Relaxed surfaces of CuSi2P3 (Cc)

Miller indices refer to the conventional cell with roughly a = 6.4 Å, b = 11.1 Å, c = 6.4 Å, beta = 109.5°. A slab's termination, or an adsorbate's site, needn't be the most stable one. Unless it was free, the lattice is the bulk crystal's, which may come from another functional.

A (010) slab with H added as an adsorbate (4 Cu, 1 H, 12 P and 8 Si atoms, net moment 0.4 μB), relaxed in r2SCAN with the first 12 atoms held:
25
Lattice="6.3829 0 0 -2.0863 6.0391 0 0 0 23.4299" pbc="T T F"
P 3.165 2.278 5.771
P -1.019 5.325 5.768
Cu 5.122 3.184 6.35
Si 2.91 0.23 6.467
Si -1.971 5.971 7.641
Si 2.292 2.906 7.702
P 2.284 5.188 7.668
P 0.102 2.213 7.778
Cu 3.234 0.016 9.403
P -0.952 5.225 9.53
P 3.206 2.252 9.635
Si 5.314 2.94 9.591
P 2.148 5.307 11.321
P 0.066 2.245 11.437
Cu 2.176 3.051 11.44
Si 4.275 5.986 11.363
P -0.968 5.264 13.197
P 3.205 2.282 13.283
Si -0.993 2.956 13.346
Si 1.229 6.009 13.268
Cu 6.172 0.219 14.688
Si 2.078 3.103 15.089
P 2.066 5.356 15.205
P -0.064 2.396 15.26
H 2.735 2.64 16.338

A (010) slab with H added as an adsorbate (4 Cu, 1 H, 12 P and 8 Si atoms, net moment 0.2 μB), relaxed in r2SCAN with the first 12 atoms held:
25
Lattice="6.3829 0 0 -2.0863 6.0391 0 0 0 23.4299" pbc="T T F"
P 3.165 2.278 5.771
P -1.019 5.325 5.768
Cu 5.122 3.184 6.35
Si 2.91 0.23 6.467
Si -1.971 5.971 7.641
Si 2.292 2.906 7.702
P 2.284 5.188 7.668
P 0.102 2.213 7.778
Cu 3.234 0.016 9.403
P -0.952 5.225 9.53
P 3.206 2.252 9.635
Si 5.314 2.94 9.591
P 2.195 5.246 11.269
Si 4.279 5.967 11.341
P 0.091 2.195 11.413
Cu 2.176 3.023 11.569
Si 1.234 5.975 13.117
P 3.4 2.159 13.242
P -0.924 5.238 13.17
Si -0.866 2.954 13.328
Si 1.748 3.178 14.232
Cu -0.074 0.237 14.677
P 2.318 5.207 14.956
P 0.013 2.361 15.278
H 1.298 5.434 15.915

A (010) slab (4 Cu, 12 P and 8 Si atoms), relaxed in r2SCAN with the first 12 atoms held:
24
Lattice="6.3829 0 0 -2.0863 6.0391 0 0 0 23.4299" pbc="T T F"
P 3.165 2.278 5.771
P -1.019 5.325 5.768
Cu 5.122 3.184 6.35
Si 2.91 0.23 6.467
Si -1.971 5.971 7.641
Si 2.292 2.906 7.702
P 2.284 5.188 7.668
P 0.102 2.213 7.778
Cu 3.234 0.016 9.403
P -0.952 5.225 9.53
P 3.206 2.252 9.635
Si 5.314 2.94 9.591
P 2.165 5.273 11.295
Si 4.273 5.962 11.341
P 0.091 2.208 11.403
Cu 2.191 3.036 11.532
P -0.937 5.237 13.152
Si 1.252 5.929 13.227
P 3.334 2.17 13.262
Si -0.924 2.956 13.29
Si 1.87 3.251 14.454
Cu 6.168 0.169 14.578
P 0.029 2.308 15.16
P 2.128 5.297 15.155

A (010) slab (4 Cu, 12 P and 8 Si atoms), relaxed in HSE06+D4 with the first 12 atoms held:
24
Lattice="6.3829 0 0 -2.0863 6.0391 0 0 0 23.4299" pbc="T T F"
P 3.165 2.278 5.771
P -1.019 5.325 5.768
Cu 5.122 3.184 6.35
Si 2.91 0.23 6.467
Si -1.971 5.971 7.641
Si 2.292 2.906 7.702
P 2.284 5.188 7.668
P 0.102 2.213 7.778
Cu 3.234 0.016 9.403
P -0.952 5.225 9.53
P 3.206 2.252 9.635
Si 5.314 2.94 9.591
P 2.172 5.284 11.282
Si 4.266 5.967 11.315
P 0.085 2.202 11.381
Cu 2.183 3.045 11.483
P -0.927 5.234 13.092
P 3.319 2.18 13.244
Si -0.943 2.964 13.237
Si 1.244 5.946 13.18
Cu 6.177 0.154 14.542
Si 1.883 3.238 14.486
P 0.009 2.321 15.11
P 2.102 5.305 15.114

A (010) slab with H added as an adsorbate (4 Cu, 1 H, 12 P and 8 Si atoms, net moment 1 μB), relaxed in HSE06+D4 with the first 12 atoms held:
25
Lattice="6.3829 0 0 -2.0863 6.0391 0 0 0 23.4299" pbc="T T F"
P 3.165 2.278 5.771
P -1.019 5.325 5.768
Cu 5.122 3.184 6.35
Si 2.91 0.23 6.467
Si -1.971 5.971 7.641
Si 2.292 2.906 7.702
P 2.284 5.188 7.668
P 0.102 2.213 7.778
Cu 3.234 0.016 9.403
P -0.952 5.225 9.53
P 3.206 2.252 9.635
Si 5.314 2.94 9.591
P 2.163 5.277 11.288
Si 4.254 5.989 11.326
P 0.074 2.23 11.409
Cu 2.175 3.037 11.447
P -0.96 5.24 13.136
P 3.246 2.227 13.243
Si 1.244 5.985 13.182
Si -0.971 2.941 13.292
Cu -0.072 0.284 14.678
Si 2.11 3.042 15.015
P 2.258 5.271 15.025
P -0.033 2.466 15.222
H 2.758 2.595 16.276

A (010) slab with H added as an adsorbate (4 Cu, 1 H, 12 P and 8 Si atoms), relaxed in HSE06+D4 with the first 12 atoms held:
25
Lattice="6.3829 0 0 -2.0863 6.0391 0 0 0 23.4299" pbc="T T F"
P 3.165 2.278 5.771
P -1.019 5.325 5.768
Cu 5.122 3.184 6.35
Si 2.91 0.23 6.467
Si -1.971 5.971 7.641
Si 2.292 2.906 7.702
P 2.284 5.188 7.668
P 0.102 2.213 7.778
Cu 3.234 0.016 9.403
P -0.952 5.225 9.53
P 3.206 2.252 9.635
Si 5.314 2.94 9.591
P 2.162 5.322 11.303
Si 4.275 5.986 11.333
P 0.068 2.235 11.409
Cu 2.164 3.069 11.422
P -0.94 5.253 13.128
P 3.217 2.279 13.239
Si 1.24 6.018 13.218
Si -0.992 2.959 13.282
Cu 6.189 0.194 14.652
Si 2.089 3.105 15.021
P -0.072 2.423 15.206
P 2.02 5.364 15.177
H 2.74 2.638 16.271
